Relaxed structures from a DFT study of the etch step (*Ge)GeF3 + HF(g) → *GeH + GeF4(g) (HF breaking the last Ge-Ge back bond; once the site has reacted with 2 F2) on Si0.5Ge0.5(100)-(2×1), with one F on each dimer atom

They can include metastable forms and reference structures, such as a clean host or a free molecule. Learned potentials proposed many of the starting structures, and made any amorphous part.

A slab (F13Ge28H17Si28), relaxed in r2SCAN+rVV10 with the first 32 atoms held:
86
Lattice="11.0667 0 0 0 11.0667 0 0 0 25" pbc="T T F"
H 3.598 0.842 6.015
H 9.121 0.841 6.005
H 4.704 1.916 6.021
H 10.257 1.954 6.036
H 0.807 3.582 6.037
H 6.372 3.599 6.016
H 1.93 4.685 6.029
H 7.483 4.721 6.046
H 9.133 6.326 6.044
H 3.584 6.371 6
H 4.724 7.489 6.036
H 10.237 7.505 6.044
H 0.831 9.102 6.049
H 6.342 9.119 6.042
H 1.928 10.234 6.016
H 7.467 10.225 6.018
Ge 2.767 0 6.959
Ge 8.3 0 6.959
Si 0 2.767 6.959
Ge 5.533 2.767 6.959
Ge 2.767 5.533 6.959
Si 8.3 5.533 6.959
Si 0 8.3 6.959
Si 5.533 8.3 6.959
Si 1.383 1.383 8.343
Ge 6.917 1.383 8.343
Si 4.15 4.15 8.343
Ge 9.683 4.15 8.343
Si 1.383 6.917 8.343
Si 6.917 6.917 8.343
Ge 4.15 9.683 8.343
Ge 9.683 9.683 8.343
Si 5.542 0.002 9.718
Si 2.758 2.796 9.652
Si 0.032 5.528 9.702
Ge 5.531 5.532 9.727
Ge 2.751 8.275 9.747
Si 8.263 8.287 9.699
Ge 11.065 0.036 9.759
Ge 8.324 2.742 9.786
Ge 4.13 1.408 11.031
Si 1.43 4.162 11.042
Si 6.916 4.146 11.077
Ge 9.63 6.864 11.055
Si 1.382 9.687 11.068
Ge 6.912 9.689 11.135
Si 9.717 1.405 11.207
Ge 4.169 6.921 11.223
Si 0.147 2.77 12.42
Ge 11.02 8.329 12.405
Si 2.762 11.05 12.364
Ge 5.524 2.831 12.465
Si 8.216 5.474 12.46
Ge 2.729 5.481 12.603
Si 5.563 8.329 12.597
Ge 8.351 11.054 12.619
Ge 9.883 4.25 13.739
Si 1.427 1.312 13.777
Si 4.057 9.714 13.81
Ge 6.735 1.287 13.906
Si 6.945 6.881 13.881
Ge 1.287 6.964 13.933
Ge 4.177 4.116 14.044
Si 9.742 9.639 13.952
F 9.363 2.792 14.75
Si 4.91 0.357 15.123
Ge 3.229 2.143 15.13
Ge 8.807 7.761 15.127
Ge 2.184 8.923 15.069
Si 0.452 10.668 15.055
Si 10.562 6.038 15.18
Si 5.349 5.827 15.254
F 4.189 6.94 15.332
F 7.659 4.41 15.553
Ge 7.413 2.677 15.761
F 8.355 10.89 16.184
F 0.121 0.075 16.543
F 5.863 2.819 16.575
F 5.331 10.979 16.591
F 2.657 2.495 16.732
F 10.906 5.569 16.658
F 2.567 8.652 16.745
H 8.597 0.461 16.83
F 5.699 5.593 16.767
F 8.325 8.073 16.767
F 8.391 2.215 17.115

A slab (F13Ge28H17Si28), relaxed in r2SCAN+rVV10 with the first 32 atoms held:
86
Lattice="11.0667 0 0 0 11.0667 0 0 0 25" pbc="T T F"
H 3.598 0.842 6.015
H 9.121 0.841 6.005
H 4.704 1.916 6.021
H 10.257 1.954 6.036
H 0.807 3.582 6.037
H 6.372 3.599 6.016
H 1.93 4.685 6.029
H 7.483 4.721 6.046
H 9.133 6.326 6.044
H 3.584 6.371 6
H 4.724 7.489 6.036
H 10.237 7.505 6.044
H 0.831 9.102 6.049
H 6.342 9.119 6.042
H 1.928 10.234 6.016
H 7.467 10.225 6.018
Ge 2.767 0 6.959
Ge 8.3 0 6.959
Si 0 2.767 6.959
Ge 5.533 2.767 6.959
Ge 2.767 5.533 6.959
Si 8.3 5.533 6.959
Si 0 8.3 6.959
Si 5.533 8.3 6.959
Si 1.383 1.383 8.343
Ge 6.917 1.383 8.343
Si 4.15 4.15 8.343
Ge 9.683 4.15 8.343
Si 1.383 6.917 8.343
Si 6.917 6.917 8.343
Ge 4.15 9.683 8.343
Ge 9.683 9.683 8.343
Si 5.537 0.005 9.717
Si 2.762 2.793 9.656
Si 0.035 5.525 9.7
Ge 5.532 5.528 9.731
Ge 2.754 8.274 9.743
Si 8.261 8.289 9.695
Ge 11.061 0.04 9.76
Ge 8.322 2.746 9.787
Ge 4.138 1.413 11.045
Si 1.429 4.158 11.045
Ge 9.631 6.865 11.042
Si 6.916 4.143 11.09
Si 1.389 9.693 11.057
Ge 6.907 9.689 11.127
Si 9.712 1.412 11.21
Ge 4.163 6.916 11.224
Si 0.142 2.775 12.429
Ge 11.037 8.32 12.382
Si 2.755 11.056 12.365
Ge 5.546 2.815 12.494
Si 8.222 5.487 12.455
Ge 2.731 5.468 12.609
Si 5.552 8.335 12.587
Ge 8.336 11.059 12.608
Ge 9.868 4.253 13.748
Si 1.416 1.311 13.786
Si 4.041 9.707 13.803
Si 6.926 6.884 13.869
Ge 1.279 6.953 13.93
Si 9.751 9.643 13.9
Ge 6.739 1.257 13.95
Ge 4.18 4.104 14.052
F 9.337 2.794 14.729
Si 4.888 0.336 15.132
Ge 3.223 2.136 15.137
Ge 8.81 7.773 15.059
Ge 2.173 8.911 15.062
Si 0.442 10.656 15.053
Si 10.554 6.038 15.191
Si 5.362 5.806 15.26
F 4.199 6.918 15.35
F 7.499 4.363 15.364
Ge 7.404 2.641 15.816
F 8.117 10.781 16.163
F 0.096 0.017 16.546
F 5.822 2.765 16.58
H 8.123 9.95 16.617
F 5.266 10.929 16.603
F 2.649 2.493 16.737
F 10.888 5.616 16.684
F 8.315 8.317 16.689
F 2.559 8.641 16.738
F 5.735 5.595 16.773
F 8.412 2.508 17.178

A slab (F9Ge27H17Si28), relaxed in r2SCAN+rVV10 with the first 32 atoms held:
81
Lattice="11.0667 0 0 0 11.0667 0 0 0 25" pbc="T T F"
H 3.598 0.842 6.015
H 9.121 0.841 6.005
H 4.704 1.916 6.021
H 10.257 1.954 6.036
H 0.807 3.582 6.037
H 6.372 3.599 6.016
H 1.93 4.685 6.029
H 7.483 4.721 6.046
H 9.133 6.326 6.044
H 3.584 6.371 6
H 4.724 7.489 6.036
H 10.237 7.505 6.044
H 0.831 9.102 6.049
H 6.342 9.119 6.042
H 1.928 10.234 6.016
H 7.467 10.225 6.018
Ge 2.767 0 6.959
Ge 8.3 0 6.959
Si 0 2.767 6.959
Ge 5.533 2.767 6.959
Ge 2.767 5.533 6.959
Si 8.3 5.533 6.959
Si 0 8.3 6.959
Si 5.533 8.3 6.959
Si 1.383 1.383 8.343
Ge 6.917 1.383 8.343
Si 4.15 4.15 8.343
Ge 9.683 4.15 8.343
Si 1.383 6.917 8.343
Si 6.917 6.917 8.343
Ge 4.15 9.683 8.343
Ge 9.683 9.683 8.343
Si 2.742 2.799 9.665
Si 0.035 5.523 9.704
Ge 5.536 5.531 9.722
Ge 2.75 8.281 9.741
Si 8.268 8.283 9.697
Si 5.542 11.06 9.713
Ge 11.064 0.046 9.763
Ge 8.329 2.744 9.784
Ge 4.128 1.401 11.017
Si 1.385 4.142 11.08
Si 6.922 4.149 11.071
Ge 9.646 6.868 11.051
Si 1.392 9.7 11.065
Ge 6.914 9.675 11.129
Si 9.707 1.405 11.217
Ge 4.165 6.923 11.208
Ge 5.546 2.793 12.426
Si 8.235 5.48 12.444
Ge 11.049 8.331 12.399
Si 2.77 11.055 12.374
Si 0.083 2.771 12.506
Ge 8.314 0 12.602
Ge 2.722 5.491 12.579
Si 5.553 8.325 12.593
Si 1.435 1.313 13.803
Ge 9.848 4.312 13.835
Si 6.967 6.89 13.845
Si 4.113 9.76 13.828
Ge 6.805 1.368 13.932
Ge 1.352 7.007 13.934
Si 9.758 9.67 13.905
Ge 4.185 4.11 13.954
H 7.573 2.271 14.883
Si 4.998 0.414 15.117
Ge 3.263 2.163 15.107
F 9.184 3.324 15.144
Ge 8.82 7.814 15.089
Ge 2.259 8.938 15.079
Si 0.479 10.646 15.065
Si 5.569 5.586 15.207
Si 10.616 6.133 15.171
F 4.605 6.577 15.992
F 6.42 4.769 16.265
F 0.125 0.004 16.559
F 5.369 11.056 16.607
F 2.755 2.551 16.728
F 10.936 5.671 16.657
F 8.297 8.231 16.699
F 2.642 8.611 16.745
